Relaxed structures: amorphous Zr50Hf30La20 oxide

A learned potential made each cell by melting and quenching, and DFT then relaxed it at 0 K.

A cell of the glass, with its volume free (Hf10La6O63Zr17), relaxed in r2SCAN+rVV10:
96
Lattice="10.8222 0 0 0 10.8222 0 0 0 10.8222" pbc="T T T"
O 9.34 4.096 0.133
O 3.672 2.639 0.165
Zr 0.094 5.218 0.321
Hf 6.129 7.81 0.486
La 7.796 10.751 0.642
Hf 1.664 2.437 0.741
O 7.498 6.393 0.677
O 5.508 0.549 0.781
Zr 0.735 10.136 0.954
O 7.489 2.447 1.095
O 2.611 0.289 1.183
O 1.817 8.335 1.334
O 4.95 4.754 1.634
O 10.378 6.706 1.642
O 9.718 9.736 1.605
O 4.492 7.709 1.689
O 0.848 4.048 1.846
O 7.28 8.735 1.864
O 0.235 1.407 2.124
La 5.23 2.415 2.3
Zr 8.368 6.88 2.423
O 2.682 2.532 2.724
La 9.01 3.037 2.774
O 2.609 6.264 2.842
Zr 4.708 6.155 3.108
Hf 0.882 7.458 3.062
La 3.643 9.472 3.097
O 8.115 0.668 3.171
O 0.873 9.789 3.197
O 8.596 5.155 3.325
O 5.106 0.372 3.477
Zr 1.994 4.456 3.572
O 6.553 6.89 3.624
Hf 9.388 10.004 3.575
Zr 1.419 1.231 3.738
O 9.794 7.976 3.96
O 0.532 5.711 4.146
O 4.006 4.529 4.299
O 6.713 2.573 4.373
O 4.433 7.615 4.725
O 1.967 8.154 4.74
O 7.627 9.48 4.662
O 2.638 0.02 4.827
Zr 6.592 0.453 4.763
O 1.094 2.951 4.77
O 10.476 0.4 4.86
O 9.275 3.42 5.43
Hf 6.411 8.005 5.423
Zr 0.966 9.684 5.729
La 9.812 6.046 5.846
O 4.174 2.198 6.065
O 7.583 6.629 6.108
O 5.209 10.123 6.051
Hf 7.466 3.167 6.216
Zr 4.132 4.115 6.38
O 2.635 5.545 6.413
Zr 3.071 7.521 6.437
O 7.532 1.21 6.547
Zr 10.81 2.62 6.529
O 5.995 4.524 6.615
O 1.392 1.027 6.75
O 0.574 7.656 6.806
Zr 3.55 0.523 6.874
O 2.544 9.481 7.086
O 5.153 7.601 7.18
O 0.437 4.351 7.315
O 7.39 9.307 7.35
O 10.394 9.89 7.264
Hf 8.57 0.013 7.987
O 8.178 3.845 8.025
O 10.036 1.542 8.054
O 9.083 6.859 8.279
Zr 5.612 9.297 8.27
La 6.958 6.001 8.366
O 5.007 0.365 8.466
O 3.66 4.254 8.473
Zr 1.861 5.22 8.53
O 2.74 7.134 8.47
Zr 10.467 8.133 8.622
Zr 0.794 0.282 8.688
O 2.665 0.989 8.843
O 7.739 1.165 9.413
O 9.531 9.859 9.533
O 0.549 6.545 9.66
O 6.217 4.071 9.832
O 1.268 9.272 9.816
O 6.808 9.016 9.884
Hf 7.899 3.086 9.978
O 1.184 3.765 10.036
O 5.037 6.571 10.013
O 4.174 9.212 10.089
Zr 4.029 0.481 10.362
Hf 2.838 7.706 10.416
O 0.529 1.034 10.534
Hf 4.399 4.622 10.483
O 2.662 5.699 10.748

A cell of the glass, with its volume free (Hf10La8O66Zr17), relaxed in r2SCAN+rVV10:
101
Lattice="10.9183 0 0 0 10.9183 0 0 0 10.9183" pbc="T T T"
O 9.361 3.579 0.012
O 4.033 7.278 0.04
O 8.846 0.42 0.121
O 2.831 0.119 0.23
O 1.854 8.735 0.275
O 3.742 2.694 0.588
Zr 7.335 3.581 0.597
O 2.63 5.113 0.648
O 8.09 6.887 0.588
O 0.891 3.328 0.791
O 5.682 4.788 0.827
O 6.736 9.903 0.77
O 0.236 6.362 0.885
Hf 2.285 7.022 1.195
La 4.991 0.806 1.396
O 0.644 0.865 1.391
O 7.041 1.859 1.529
Zr 10.182 2.399 1.647
La 5.946 7.568 1.64
O 9.872 9.155 1.553
O 4.255 9.372 1.74
Zr 4.002 4.176 1.951
Zr 8.219 10.356 2.013
Zr 9.594 7.231 2.104
O 8.471 3.58 2.437
La 2.056 10.166 2.471
O 4.08 6.217 2.707
O 9.142 1.011 2.922
O 1.659 7.872 2.918
O 5.24 2.851 3.044
O 7.618 8.6 3.015
O 6.478 0.111 3.295
O 8.207 6.21 3.275
O 10.903 3.083 3.397
O 2.69 3.676 3.425
O 3.621 0.701 3.611
Hf 7.185 2.051 3.688
O 0.01 5.713 3.86
Zr 9.116 4.587 4.127
O 9.891 8.055 4.064
O 4.268 8.484 4.608
Zr 4.982 10.362 4.596
Hf 4.002 2.543 4.724
Hf 1.253 4.319 4.723
Hf 4.234 6.412 4.705
La 10.72 1.113 4.834
O 7.436 3.683 4.824
Zr 0.841 7.851 4.769
O 1.143 9.991 4.84
Zr 7.958 7.719 4.948
O 2.241 6.164 5.109
O 4.549 4.437 5.209
O 8.415 1.271 5.286
O 6.139 6.722 5.314
O 5.653 1.511 5.379
O 6.674 9.447 5.511
O 2.194 2.566 5.742
O 10.374 3.641 5.692
O 8.673 5.84 5.838
O 9.29 9.398 6.157
O 2.184 8.312 6.426
O 3.938 10.751 6.408
Zr 7.896 10.813 6.527
La 6.455 4.571 6.736
O 0.041 6.954 6.667
O 1.334 4.655 6.915
O 0.549 0.907 6.959
Zr 1.955 10.222 7.096
Zr 9.982 5.016 7.224
O 4.076 6.271 7.329
Hf 2.089 6.516 7.346
La 5.322 8.378 7.303
O 7.688 7.779 7.44
Hf 1.378 2.612 7.739
O 8.471 3.674 7.722
Hf 9.766 8.256 7.759
O 6.323 10.666 7.838
O 4.881 3 7.963
Zr 4.691 1.059 8.077
O 8.684 0.541 8.324
O 0.459 9.33 8.273
O 2.677 1.107 8.447
O 3.351 9.315 8.541
O 10.756 3.78 8.719
O 9.527 6.388 8.819
Zr 9.125 2.376 9.145
O 6.452 5.599 9.052
O 1.781 6.184 9.279
O 2.229 3.497 9.415
Hf 7.661 7.079 9.521
O 8.815 8.978 9.493
O 0.273 1.506 9.591
La 4.216 4.956 9.608
O 6.113 8.508 9.649
Zr 7.264 10.483 9.79
O 7.207 2.436 9.885
O 5.16 0.23 9.952
Zr 0.667 4.845 10.396
Zr 3.813 9.285 10.447
La 10.81 10.13 10.436
Hf 1.97 1.877 10.743

A cell of the glass, with its volume free (Hf11La6O65Zr17), relaxed in r2SCAN+rVV10:
99
Lattice="10.8438 0 0 0 10.8438 0 0 0 10.8438" pbc="T T T"
Zr 8.606 7.907 0.009
O 3.23 1.013 0.155
O 0.628 1.518 0.388
Hf 4.05 9.926 0.487
Zr 4.985 2.259 0.727
O 6.713 3.275 0.765
O 8.283 1.183 0.909
Hf 2.894 4.989 0.912
O 4.849 5.536 0.948
O 4.602 8.149 1
O 2.132 9.637 0.969
O 1.338 6.611 1.052
Zr 10.486 5.138 1.266
O 9.18 9.455 1.345
O 5.574 0.307 1.446
Hf 0.323 8.768 1.593
O 9.645 7.067 1.657
Zr 1.957 0.91 1.926
O 3.345 2.829 1.924
Hf 7.418 10.077 2.026
O 7.048 7.933 2.244
O 1.107 4.328 2.301
O 8.63 4.694 2.299
O 0.297 10.69 2.357
Zr 8.028 2.654 2.453
Hf 4.926 6.816 2.48
O 3.396 5.424 2.979
O 3.361 10.754 3.089
Zr 8.168 6.561 3.214
O 8.277 0.697 3.327
O 6.309 2.73 3.448
O 1.065 8.267 3.403
O 1.35 1.909 3.618
Zr 2.487 3.689 3.708
O 9.735 2.768 3.777
O 6.259 5.869 3.773
O 10.141 6.156 3.903
O 4.006 7.989 3.898
Hf 10.341 0.724 3.968
O 6.633 9.793 4.115
O 9.591 9.494 4.151
Hf 2.521 9.347 4.353
La 5.187 0.795 4.476
O 4.047 2.9 4.796
Zr 5.748 4.181 5.013
Hf 10.06 4.458 5.017
Zr 10.593 7.916 5.029
O 8.151 7.475 5.125
O 1.075 10.696 5.085
O 1.27 4.194 5.28
O 7.968 4.168 5.366
Hf 8.137 10.039 5.527
La 5.56 7.764 5.733
O 9.489 0.9 5.922
O 4.478 5.413 5.856
O 1.686 8.157 5.853
O 3.801 10.043 5.962
O 6.993 0.781 6.267
O 10.227 6.179 6.384
La 2.356 6.048 6.544
La 1.098 1.694 6.597
Zr 8.124 2.478 6.725
O 9.791 8.933 6.687
O 6.026 3.064 6.755
O 10.072 3.369 6.77
O 7.12 9.141 7.029
Zr 8.416 6.967 7.242
O 6.538 6.599 7.474
O 3.955 7.622 7.513
Zr 2.977 9.349 7.719
O 2.901 2.449 8.016
O 1.334 10.654 8.083
O 8.512 5.03 8.33
O 1.158 5.278 8.283
Zr 4.814 3.068 8.393
O 1.436 8.094 8.364
Hf 10.602 9.373 8.486
Zr 10.356 4.309 8.73
O 0.235 2.347 8.837
O 8.15 2.332 8.755
La 6.914 10.616 8.843
O 8.879 8.074 8.86
O 5.779 4.617 9.146
O 9.342 10.774 9.174
O 4.262 9.639 9.34
O 5.486 1.627 9.551
La 5.211 6.957 9.626
Zr 1.194 6.741 9.836
Zr 1.995 2.421 9.931
O 3.097 6.172 10.006
Hf 7.511 4.425 10.078
O 10.17 5.959 10.159
Zr 9.623 1.555 10.326
O 3.76 3.489 10.328
O 10.815 8.523 10.405
O 1.228 4.194 10.618
O 9.412 3.632 10.721
O 7.376 6.281 10.691
O 7.034 9.298 10.737

A cell of the glass, with its volume free (Hf10La8O66Zr17), relaxed in r2SCAN+rVV10:
101
Lattice="11.1255 0 0 0 11.1255 0 0 0 11.1255" pbc="T T T"
O 7.52 0.089 0.218
O 1.126 5.908 0.155
O 6.849 5.154 0.307
Zr 8.568 9.311 0.318
O 8.617 7.071 0.465
O 10.674 8.29 0.547
O 4.113 4.402 0.631
O 4.688 10.401 0.671
Hf 10.973 1.527 0.862
O 6.688 2.764 0.957
O 10.219 10.797 0.951
Hf 5.873 0.934 1.1
Zr 2.702 10.936 1.053
O 1.049 3.348 1.314
Zr 8.463 3.929 1.272
La 2.019 7.606 1.697
O 3.896 1.459 1.773
O 9.417 2.247 1.941
O 4.294 7.498 1.883
La 5.389 5.537 2.26
O 7.975 9.27 2.269
O 1.232 0.844 2.476
O 9.737 4.864 2.599
O 2.469 9.751 2.666
O 6.583 0.662 2.908
O 7.327 4.342 2.935
La 5.575 9.172 2.883
La 9.303 7.349 3.024
La 8.844 0.108 3.186
Zr 0.577 4.196 3.178
O 1.05 6.041 3.161
O 10.497 9.236 3.502
Hf 3.233 1.556 3.724
O 6.802 7.174 3.652
O 2.36 3.403 3.999
Zr 0.902 10.363 4.063
O 4.574 11.071 4.188
O 4.606 5.612 4.358
Zr 8.562 4.24 4.468
O 4.698 2.555 4.721
O 10.5 3.349 4.712
O 9.386 6.006 5.009
O 10.451 0.328 5.089
O 2.242 0.474 5.105
O 8.042 2.247 5.068
O 4.911 8.606 5.102
Zr 6.145 0.94 5.231
O 7.474 10.588 5.231
O 1.767 9.021 5.316
Zr 3.677 4.32 5.413
Zr 5.975 6.929 5.495
O 7.011 4.99 5.772
Zr 3.566 9.971 5.808
Hf 9.833 1.899 6.09
O 1.935 5.151 6.18
O 4.675 0.306 6.718
O 4.339 6.415 6.745
O 7.522 7.515 6.75
O 10.297 7.892 6.803
Hf 9.198 6.317 6.995
O 4.802 3.883 7.107
O 8.955 3.967 7.103
La 8.714 9.702 7.124
O 6.421 1.888 7.22
La 1.502 7.654 7.239
O 2.555 2.472 7.405
Hf 6.933 3.765 7.374
O 8.968 0.948 7.648
O -0.001 2.52 7.569
O 3.335 9.064 7.611
Hf 1.332 4.155 7.745
Zr 4.437 1.842 8.075
O 10.812 5.267 8.282
O 0.619 10.569 8.393
Hf 4.324 5.577 8.472
O 6.831 10.453 8.506
Zr 1.422 1.181 8.747
O 6.281 4.979 8.918
O 2.371 5.47 8.945
O 8.728 6.621 9.026
O 3.301 0.55 9.129
Zr 9.781 3.427 9.106
O 7.748 3.029 9.309
O 0.365 7.926 9.293
Zr 7.785 0.807 9.387
O 3.998 3.562 9.46
La 4.803 9.524 9.453
O 5.009 7.084 9.583
O 9.333 9.943 9.633
O 1.087 3.153 9.688
O 5.693 1.585 9.959
Zr 7.067 6.734 10.148
O 9.902 1.742 10.208
Hf 0.257 9.732 10.245
Zr 10.439 6.601 10.428
Hf 5.735 3.624 10.519
O 6.806 8.645 10.643
O 1.257 0.592 10.787
O 9.691 4.566 10.798
Zr 2.227 4.283 10.943
O 2.17 9.317 11.047

A cell of the glass, with its volume free (Hf10La6O63Zr17), relaxed in r2SCAN+rVV10:
96
Lattice="10.5301 0 0 0 10.5301 0 0 0 10.5301" pbc="T T T"
O 4.474 9.318 0.069
O 0.043 3.775 0.182
Zr 0.432 5.797 0.246
O 1.031 0.79 0.325
Zr 6.673 5.961 0.418
O 7.13 8.054 0.505
O 9.895 8.65 0.52
O 4.95 4.693 0.695
Hf 9.65 0.128 0.858
O 2.479 6.224 0.877
O 7.156 3.443 0.978
Zr 3.291 0.509 1.165
O 5.478 1.243 1.334
O 3.27 2.68 1.302
O 2.125 9.054 1.307
Zr 3.794 7.776 1.491
O 7.672 10.433 1.589
O 0.382 5.5 2.223
Zr 7.289 1.884 2.311
La 1.017 2.915 2.348
O 7.43 6.037 2.411
O 4.391 9.645 2.428
O 9.311 1.813 2.56
O 2.114 0.717 2.837
O 4.809 6.663 2.843
O 10.126 10.018 2.761
La 4.531 4.193 2.907
La 8.14 8.356 2.872
Hf 1.489 9.248 3.268
O 2.494 7.412 3.457
O 6.91 3.405 3.719
O 2.347 4.255 3.656
O 10.524 7.766 3.893
Hf 1.095 5.978 4.05
Hf 4.849 0.033 4.112
O 6.845 0.83 4.062
Zr 7.766 5.302 4.273
Zr 9.773 0.773 4.438
O 4.626 2.087 4.41
O 9.688 4.648 4.363
O 5.938 8.739 4.436
O 3.077 9.603 4.583
O 0.517 2.325 4.851
Zr 4.444 7.13 4.938
O 8.142 7.096 5.055
O 8.57 9.649 5.07
O 5.5 5.364 5.156
O 0.62 9.975 5.196
Zr 6.673 2.345 5.569
O 2.677 5.798 5.575
O 8.773 1.909 5.852
La 3.105 3.326 5.872
Hf 9.91 8.196 5.858
Hf 9.931 3.605 6.094
O 0.137 6.259 6.071
O 7.69 4.273 6.216
O 4.897 10.269 6.157
Hf 6.87 9.185 6.283
Zr 2.418 9.873 6.432
O 3.365 7.916 6.569
O 5.821 7.448 6.699
O 7.031 0.664 6.956
O 2.83 1.322 7.029
O 5.315 2.765 6.983
O 1.154 3.911 6.986
O 1.007 8.435 7.139
Zr 1.765 6.4 7.345
Zr 6.249 5.36 7.406
O 8.567 8.55 7.401
Zr 4.845 0.803 7.923
O 4.318 5.763 7.913
O 0.084 0.484 8.116
O 9.26 3.077 8.136
Zr 8.731 0.999 8.227
O 3.359 9.715 8.263
Hf 4.539 8.006 8.387
O 5.997 9.447 8.469
O 7.042 6.666 8.781
La 1.525 2.482 9.044
O 2.696 7.327 9.049
O 3.724 3.545 9.117
O 10.499 7.104 9.093
O 6.637 4.256 9.189
O 1.601 5.07 9.156
O 6.349 1.352 9.383
Zr 8.627 7.866 9.394
La 1.297 9.144 9.502
O 8.353 9.974 9.611
O 3.765 1.194 9.734
Hf 3.504 5.427 9.817
Zr 8.588 3.671 9.99
O 8.918 1.707 10.273
Zr 5.14 2.782 10.343
O 4.893 6.931 10.295
O 8.764 5.738 10.495
Hf 6.36 10.06 10.522

A cell of the glass, with its volume free (Hf10La6O63Zr17), relaxed in r2SCAN+rVV10:
96
Lattice="10.8405 0 0 0 10.8405 0 0 0 10.8405" pbc="T T T"
O 4.73 2.754 0.127
Zr 6.027 6.849 0.108
O 9.063 3.831 0.185
O 6.41 8.749 0.446
Zr 6.86 3.731 0.569
Zr 2.784 3.23 0.818
O 10.594 6.562 0.789
O 0.287 9.691 0.851
Zr 0.4 0.894 1.027
O 7.628 5.79 0.963
Hf 1.789 6.225 1.34
Zr 5.194 1.129 1.461
O 7.086 1.895 1.52
O 4.133 10.06 1.544
O 7.879 10.137 1.797
O 3.377 5.046 1.863
O 9.727 1.668 2.005
O 5.294 7.063 2.005
O 1.237 2.785 2.167
O 5.912 4.14 2.232
La 9.581 8.437 2.34
O 3.688 2.078 2.428
La 9.973 4.034 2.584
O 1.869 7.815 2.607
Zr 6.053 9.005 2.569
O 1.491 0.228 2.692
O 1 5.269 2.936
Zr 2.818 9.563 3.028
Hf 8.171 0.994 3.104
Hf 4.925 5.48 3.166
O 5.946 0.266 3.254
O 9.638 6.493 3.72
O 7.414 8.103 3.714
O 9.565 10.355 3.721
O 8.329 3.023 3.803
Zr 2.079 1.878 3.9
O 4.439 8.624 3.864
O 3.281 0.189 4.501
O 6.277 5.693 4.746
O 0.344 1.623 4.823
O 3.589 5.496 4.776
La 1.19 6.507 4.847
O 5.574 2.937 4.894
Zr 8.141 6.585 5.034
O 7.556 1.051 5.087
Zr 5.063 0.9 5.159
O 1.143 9.039 5.25
Hf 10.655 10.588 5.394
O 3.154 2.553 5.633
Zr 7.52 3.04 5.673
O 6.012 10.017 5.829
O 8.672 4.715 5.961
La 4.97 7.949 6.027
Hf 4.355 4.17 6.101
O 0.902 4.719 6.261
O 9.733 7.013 6.42
O 9.078 9.82 6.482
O 7.194 7.251 6.89
Zr 7.436 0.089 6.953
O 1.032 0.223 6.996
O 5.726 1.35 7.135
O 6.177 3.858 7.204
O 8.463 1.937 7.332
O 4.704 5.955 7.345
Zr 10.197 5.13 7.354
Hf 1.792 9.227 7.368
O 3.766 9.38 7.359
O 2.13 7.099 7.522
La 1.783 2.205 7.902
Zr 8.894 8.211 8.048
O 3.6 3.84 8.074
Hf 6.613 5.62 8.1
O 10.749 8.917 8.213
O 10.708 3.434 8.518
O 7.421 9.719 8.604
O 8.442 4.687 8.652
Zr 5.143 2.492 8.823
O 3.702 1.185 8.863
Zr 3.111 6.045 8.906
O 10.315 6.569 8.935
Hf 9.016 2.588 9.205
O 7.573 6.932 9.424
O 1.927 9.69 9.374
O 4.587 7.297 9.584
O 7.052 2.547 9.653
La 4.205 9.765 9.676
O 5.81 4.94 9.898
Hf 0.463 8.453 10.106
O 9.401 0.848 10.197
O 9.16 8.65 10.337
O 2.228 4.787 10.423
Hf 9.112 5.827 10.387
O 5.911 0.33 10.505
O 2.119 7.309 10.45
O 1.627 1.875 10.597
Zr 7.842 10.32 10.576
